Relaxed structures: P42/mnm RuO2(110) on I41/amd YSi2(001)

4 cells of RuO2(110) on 5 of YSi2(001), with [1-1-2] along [2-10]; the film is strained by +0.5% and −1.1% in the plane and +0.1% along its normal. The learned potential PET-MAD placed the film on the substrate, for up to three pairs of terminations. DFT then relaxed up to 6 Å on each side of the interface, with the rest of the substrate held and the rest of the film rigid, and the same atoms of each slab alone.

The interface (64 O, 32 Ru, 40 Si and 20 Y atoms), relaxed in r2SCAN+rVV10:
156
Lattice="3.9527 7.9054 0 -7.9054 3.9527 0 0 0 40.32" pbc="T T F"
Si -5.926 3.947 7.189
Si -1.973 3.947 7.189
Si -5.926 7.899 7.189
Si -1.973 7.9 7.189
Si 1.979 7.9 7.189
Y -3.948 1.973 8.285
Y 0.004 1.974 8.285
Y -3.948 5.926 8.285
Y 0.004 5.926 8.285
Y -3.948 9.879 8.285
Si -5.926 3.949 9.477
Si -1.973 3.949 9.477
Si -5.926 7.902 9.477
Si -1.973 7.902 9.477
Si 1.98 7.902 9.477
Si -1.973 1.973 10.726
Si -5.926 5.926 10.726
Si -1.973 5.926 10.726
Si 1.98 5.926 10.726
Si -1.973 9.879 10.726
Y -3.953 3.951 11.917
Y 0 3.952 11.917
Y -3.953 7.904 11.917
Y 0 7.904 11.917
Y 3.953 7.904 11.917
Si -1.976 1.976 13.035
Si -5.929 5.929 13.035
Si -1.976 5.929 13.035
Si 1.976 5.929 13.035
Si -1.976 9.882 13.035
Si -3.953 1.976 14.286
Si 0 1.976 14.286
Si -3.953 5.929 14.286
Si 0 5.929 14.286
Si -3.953 9.882 14.286
Y 1.948 3.945 15.292
Y -5.931 3.955 15.38
Y -1.971 7.913 15.361
Y 1.954 7.924 15.398
Y -1.946 3.941 15.452
Si -3.923 5.938 16.616
Si 0.104 5.908 16.639
Si -4.05 9.773 16.611
Si -0.114 9.925 16.595
Si 0.113 1.864 16.676
Si 0.276 3.874 17.827
Si -0.077 7.94 17.803
Si -4.001 3.977 17.89
Si 3.825 7.728 17.906
Si -4.467 7.845 17.871
Y -2.009 1.997 18.692
Y -1.713 5.699 19.067
Y -2.102 9.704 19.145
Y -6.139 5.486 19.564
Si -3.749 7.377 19.999
Si 3.192 7.783 20.131
Y 1.792 5.091 20.155
O -0.002 6.5 20.453
Si 0.569 8.13 20.478
Si -3.703 3.538 20.584
O -5.442 3.58 20.56
Si -0.884 3.37 20.971
O -0.957 8.8 20.957
O 0.807 2.982 21.106
O 1.158 7.971 22.128
O -3.714 3.006 22.261
O 2.253 5.091 22.305
Ru 2.961 6.926 22.337
Ru -2.029 1.91 22.424
Ru -3.082 4.975 22.4
O -4.747 6.005 22.365
Ru -4.06 7.888 22.355
O -3.382 9.718 22.416
O -2.475 6.769 22.461
Ru -0.709 7.338 22.538
Ru -1.609 10.281 22.474
O -0.399 0.87 22.615
O -1.394 3.835 22.589
Ru -6.516 5.363 22.596
Ru 0.436 4.598 22.67
O 0.942 2.978 23.702
O -6.013 3.869 23.707
O -1.146 8.84 23.744
O -0.136 5.984 23.795
O -2.188 1.918 24.394
O -3.164 4.871 24.394
O 2.754 6.865 24.373
O -4.144 7.856 24.382
O 0.15 1.045 25.615
Ru 0.802 2.914 25.65
Ru -2.661 3.407 25.608
O -0.84 4.016 25.627
Ru -3.658 6.373 25.607
O -1.839 6.981 25.645
Ru 2.282 8.341 25.604
Ru -4.642 9.336 25.6
O -2.823 9.94 25.633
O -4.471 2.796 25.657
Ru -6.11 3.892 25.657
O 1.452 4.787 25.662
O -5.459 5.758 25.65
Ru -0.192 5.89 25.698
O 0.465 7.756 25.682
Ru -1.177 8.843 25.666
O -2.17 1.924 26.861
O -3.158 4.888 26.861
O 2.771 6.865 26.861
O -4.146 7.853 26.861
O 0.792 2.912 27.564
O -6.125 3.9 27.564
O -0.196 5.877 27.564
O -1.185 8.841 27.564
O -0.538 0.822 28.798
Ru -2.174 1.923 28.811
O -3.808 3.026 28.793
O -1.527 3.786 28.798
Ru 0.298 4.393 28.78
Ru -3.162 4.888 28.811
O 2.121 5.003 28.793
Ru -6.62 5.382 28.78
O -4.797 5.991 28.793
O -2.515 6.751 28.798
Ru 2.767 6.864 28.811
Ru -0.691 7.358 28.78
Ru -4.151 7.853 28.811
O 1.132 7.967 28.793
O -3.503 9.715 28.798
Ru -1.679 10.322 28.78
O 0.794 2.912 29.988
O -6.123 3.9 29.988
O -0.194 5.877 29.988
O -1.182 8.841 29.988
O -2.176 1.921 30.749
O -3.164 4.886 30.749
O 2.765 6.862 30.749
O -4.152 7.85 30.749
Ru 0.787 2.907 31.86
Ru -6.13 3.896 31.86
Ru -0.201 5.872 31.86
Ru -1.189 8.836 31.86
O 0.157 1.051 31.994
O -4.511 2.789 32.006
Ru -2.672 3.405 32.034
O -0.831 4.016 31.994
O 1.418 4.765 32.006
O -5.499 5.754 32.006
Ru -3.66 6.369 32.034
O -1.819 6.98 31.994
O 0.43 7.73 32.006
Ru 2.269 8.345 32.034
Ru -4.648 9.334 32.034
O -2.807 9.945 31.994
O -2.173 1.925 33.129
O -3.161 4.889 33.129
O 2.768 6.865 33.129
O -4.149 7.854 33.129

The strained slab of P42/mnm RuO2(110) alone (64 O and 32 Ru atoms), relaxed in r2SCAN+rVV10:
96
Lattice="3.9527 7.9054 0 -7.9054 3.9527 0 0 0 25.6" pbc="T T F"
O 0.756 2.918 6.888
O -6.161 3.906 6.888
O -0.232 5.882 6.888
O -1.22 8.847 6.888
O -0.594 0.821 8.029
O -3.83 3.036 8.031
O -1.582 3.785 8.029
Ru 0.258 4.399 7.963
O 2.099 5.012 8.031
Ru -6.659 5.387 7.963
O -4.818 6 8.031
O -2.57 6.75 8.029
Ru -0.73 7.364 7.963
O 1.111 7.977 8.031
O -3.558 9.714 8.029
Ru -1.718 10.328 7.963
Ru -2.212 1.928 8.176
Ru -3.2 4.893 8.176
Ru 2.729 6.869 8.176
Ru -4.189 7.857 8.176
O 0.753 2.917 9.273
O -6.164 3.905 9.273
O -0.235 5.882 9.273
O -1.223 8.846 9.273
O -2.21 1.929 10.032
O -3.198 4.894 10.032
O 2.731 6.87 10.032
O -4.186 7.858 10.032
O 0.107 1.055 11.211
O -4.527 2.804 11.211
Ru 0.754 2.918 11.195
Ru -2.704 3.411 11.244
Ru -6.163 3.906 11.195
O -0.881 4.019 11.21
O 1.402 4.78 11.211
O -5.515 5.769 11.211
Ru -0.234 5.882 11.195
Ru -3.692 6.376 11.244
O -1.87 6.984 11.211
O 0.414 7.745 11.211
Ru 2.237 8.352 11.244
Ru -1.222 8.847 11.195
Ru -4.68 9.341 11.244
O -2.858 9.948 11.211
O -2.21 1.929 12.45
O -3.198 4.894 12.45
O 2.731 6.87 12.45
O -4.186 7.858 12.45
O 0.752 2.917 13.153
O -6.165 3.906 13.153
O -0.236 5.882 13.153
O -1.224 8.847 13.153
O -0.578 0.827 14.386
Ru -2.214 1.929 14.4
O -3.848 3.032 14.382
O -1.566 3.792 14.386
Ru 0.258 4.399 14.369
Ru -3.202 4.893 14.4
O 2.081 5.008 14.382
Ru -6.659 5.387 14.369
O -4.836 5.996 14.382
O -2.555 6.756 14.386
Ru 2.727 6.87 14.4
Ru -0.73 7.363 14.369
Ru -4.19 7.858 14.4
O 1.093 7.973 14.382
O -3.543 9.721 14.386
Ru -1.718 10.328 14.369
O 0.755 2.917 15.576
O -6.162 3.906 15.576
O -0.233 5.882 15.576
O -1.222 8.847 15.576
O -2.215 1.927 16.338
O -3.203 4.891 16.338
O 2.726 6.868 16.338
O -4.192 7.856 16.338
Ru 0.747 2.913 17.449
Ru -6.17 3.901 17.449
Ru -0.241 5.877 17.449
Ru -1.229 8.842 17.449
O 0.118 1.057 17.583
O -4.551 2.794 17.595
Ru -2.712 3.41 17.623
O -0.871 4.021 17.583
O 1.378 4.771 17.595
O -5.539 5.759 17.595
Ru -3.7 6.374 17.623
O -1.859 6.986 17.583
O 0.39 7.735 17.595
Ru 2.229 8.351 17.623
Ru -4.688 9.339 17.623
O -2.847 9.95 17.583
O -2.212 1.93 18.718
O -3.201 4.894 18.718
O 2.728 6.871 18.718
O -4.189 7.859 18.718
